Relaxed crystal structures

Cr2S2Cl (Pnma), relaxed in r2SCAN:
{"group": "Pnma", "cell": {"a": 10.629, "b": 3.445, "c": 10.675}, "sites": [["Cr", "4c", 0.6524, 0.25, 0.8917], ["Cr", "4c", 0.1143, 0.25, 0.917], ["S", "4c", 0.8889, 0.25, 0.9298], ["S", "4c", 0.377, 0.25, 0.255], ["Cl", "4c", 0.3587, 0.25, 0.9447]]}

Cr2S2Cl (Pnma), relaxed in r2SCAN:
{"group": "Pnma", "cell": {"a": 17.641, "b": 3.467, "c": 6.23}, "sites": [["Cr", "4c", 0.1652, 0.25, 0.9313], ["Cr", "4c", 0.0017, 0.25, 0.2626], ["S", "4c", 0.0728, 0.25, 0.5899], ["S", "4c", 0.9207, 0.25, 0.9386], ["Cl", "4c", 0.2534, 0.25, 0.3002]]}

Cr2Se2Br (Pnma), relaxed in r2SCAN:
{"group": "Pnma", "cell": {"a": 18.517, "b": 3.657, "c": 6.574}, "sites": [["Cr", "4c", 0.1648, 0.25, 0.9284], ["Cr", "4c", 0.0019, 0.25, 0.2615], ["Se", "4c", 0.0736, 0.25, 0.5897], ["Se", "4c", 0.9206, 0.25, 0.9388], ["Br", "4c", 0.2526, 0.25, 0.288]]}

Cr2S2Br (Pnma), relaxed in r2SCAN:
{"group": "Pnma", "cell": {"a": 18.043, "b": 3.534, "c": 6.297}, "sites": [["Cr", "4c", 0.1582, 0.25, 0.9257], ["Cr", "4c", 0.0023, 0.25, 0.2624], ["S", "4c", 0.07, 0.25, 0.5928], ["S", "4c", 0.9232, 0.25, 0.9396], ["Br", "4c", 0.254, 0.25, 0.2835]]}

Cr2Se2Br (Pnma), relaxed in r2SCAN:
{"group": "Pnma", "cell": {"a": 18.237, "b": 3.677, "c": 6.483}, "sites": [["Cr", "4c", 0.1633, 0.25, 0.2691], ["Cr", "4c", 0.9927, 0.25, 0.2312], ["Se", "4c", 0.08, 0.25, 0.9308], ["Se", "4c", 0.922, 0.25, 0.5832], ["Br", "4c", 0.2519, 0.25, 0.6234]]}

Cr2TeSeBr (Pnma), relaxed in r2SCAN:
{"group": "Pnma", "cell": {"a": 19.301, "b": 3.704, "c": 6.85}, "sites": [["Cr", "4c", 0.1577, 0.25, 0.3038], ["Cr", "4c", 0.9959, 0.25, 0.2467], ["Te", "4c", 0.0819, 0.25, 0.9307], ["Se", "4c", 0.9245, 0.25, 0.572], ["Br", "4c", 0.2609, 0.25, 0.692]]}

Cr2TeSeI (Pnma), relaxed in r2SCAN:
{"group": "Pnma", "cell": {"a": 23.68, "b": 3.793, "c": 6.751}, "sites": [["Cr", "4c", 0.1261, 0.25, 0.3127], ["Cr", "4c", 0.9956, 0.25, 0.2441], ["Te", "4c", 0.0688, 0.25, 0.9284], ["Se", "4c", 0.9414, 0.25, 0.5764], ["I", "4c", 0.2946, 0.25, 0.7528]]}

Cr2SeSBr (Pnma), relaxed in r2SCAN:
{"group": "Pnma", "cell": {"a": 21.741, "b": 3.542, "c": 6.207}, "sites": [["Cr", "4c", 0.1298, 0.25, 0.3129], ["Cr", "4c", 0.9959, 0.25, 0.2358], ["Se", "4c", 0.0704, 0.25, 0.9228], ["S", "4c", 0.9408, 0.25, 0.5783], ["Br", "4c", 0.2915, 0.25, 0.7495]]}

Cr2Se2Cl (Pnma), relaxed in r2SCAN:
{"group": "Pnma", "cell": {"a": 17.919, "b": 3.602, "c": 6.453}, "sites": [["Cr", "4c", 0.1687, 0.25, 0.2739], ["Cr", "4c", 0.9936, 0.25, 0.2321], ["Se", "4c", 0.0816, 0.25, 0.9301], ["Se", "4c", 0.9192, 0.25, 0.5791], ["Cl", "4c", 0.254, 0.25, 0.6361]]}
